Relaxed crystal structures

Na4NiPd3F12 (R3), relaxed in r2SCAN+U:
{"group": "R3", "cell": {"a": 5.581, "c": 29.259}, "sites": [["Na", "3a", 0, 0, 0.143], ["Na", "3a", 0, 0, 0.3892], ["Na", "3a", 0, 0, 0.6411], ["Na", "3a", 0, 0, 0.8942], ["Ni", "3a", 0, 0, -0.0035], ["Pd", "3a", 0, 0, 0.2497], ["Pd", "3a", 0, 0, 0.496], ["Pd", "3a", 0, 0, 0.7435], ["F", "9b", 0.613, 0.9848, 0.1164], ["F", "9b", 0.3872, 0.0036, 0.3652], ["F", "9b", 0.5992, 0.9699, 0.621], ["F", "9b", 0.3741, 0.9854, 0.8694]]}

Na2NiPdF6 (R3), relaxed in r2SCAN+U:
{"group": "R3", "cell": {"a": 5.521, "c": 28.753}, "sites": [["Na", "3a", 0, 0, 0.151], ["Na", "3a", 0, 0, 0.3952], ["Na", "3a", 0, 0, 0.6432], ["Na", "3a", 0, 0, 0.8987], ["Ni", "3a", 0, 0, 0.0006], ["Ni", "3a", 0, 0, 0.2567], ["Pd", "3a", 0, 0, 0.5059], ["Pd", "3a", 0, 0, 0.7498], ["F", "9b", 0.61, 0.9866, 0.1248], ["F", "9b", 0.3896, 0.003, 0.3704], ["F", "9b", 0.5958, 0.9894, 0.6254], ["F", "9b", 0.3781, 0.9734, 0.8799]]}

Ag4NiPd3F12 (R3), relaxed in r2SCAN+U:
{"group": "R3", "cell": {"a": 11.471, "c": 7.218}, "sites": [["Ag", "3a", 0, 0, 0.07], ["Ag", "9b", 0.507, -0.0069, 0.0568], ["Ni", "3a", 0, 0, 0.5422], ["Pd", "9b", 0.4988, -0.0008, 0.5419], ["F", "9b", 0.1559, 0.0361, 0.3761], ["F", "9b", 0.8401, 0.9628, 0.6976], ["F", "9b", 0.0332, 0.7827, 0.1055], ["F", "9b", 0.9666, 0.2142, 0.9792]]}

Na2NiPdF6 (Pc), relaxed in r2SCAN+U:
{"group": "Pc", "cell": {"a": 7.997, "b": 5.536, "c": 5.704, "beta": 92.39}, "sites": [["Na", "2a", 0.7135, 0.7461, 0.573], ["Na", "2a", 0.2443, 0.7481, 0.594], ["Pd", "2a", 0.014, 0.7518, 0.012], ["Ni", "2a", 0.5132, 0.7514, 0.018], ["F", "2a", 0.962, 0.0899, 0.174], ["F", "2a", 0.0901, 0.5596, 0.3219], ["F", "2a", 0.7508, 0.6482, 1.0056], ["F", "2a", 0.5677, 0.9711, 0.2952], ["F", "2a", 0.4725, 0.4621, 0.2268], ["F", "2a", 0.2771, 0.861, 0.9909]]}

Na2NiPdF6 (P21/c), relaxed in r2SCAN+U:
{"group": "P2_1/n", "cell": {"a": 5.435, "b": 5.709, "c": 7.845, "beta": 90.09}, "sites": [["Na", "4e", 0.9794, 0.0666, 0.2501], ["Ni", "2b", 0.5, 0, 0], ["Pd", "2c", 0, 0.5, 0], ["F", "4e", 0.1221, 0.4498, 0.2618], ["F", "4e", 0.6783, 0.2929, 0.0665], ["F", "4e", 0.7026, 0.3149, 0.4389]]}

Na2NiPdF6 (P21/c), relaxed in r2SCAN+U:
{"group": "P2_1/c", "cell": {"a": 5.286, "b": 7.547, "c": 6.24, "beta": 107.31}, "sites": [["Na", "4e", 0.5043, 0.253, 0.1275], ["Ni", "2a", 0, 0, 0], ["Pd", "2c", 0, 0, 0.5], ["F", "4e", 0.8287, 0.2385, 0.9596], ["F", "4e", 0.2684, 0.0599, 0.301], ["F", "4e", 0.2598, 0.066, 0.8326]]}
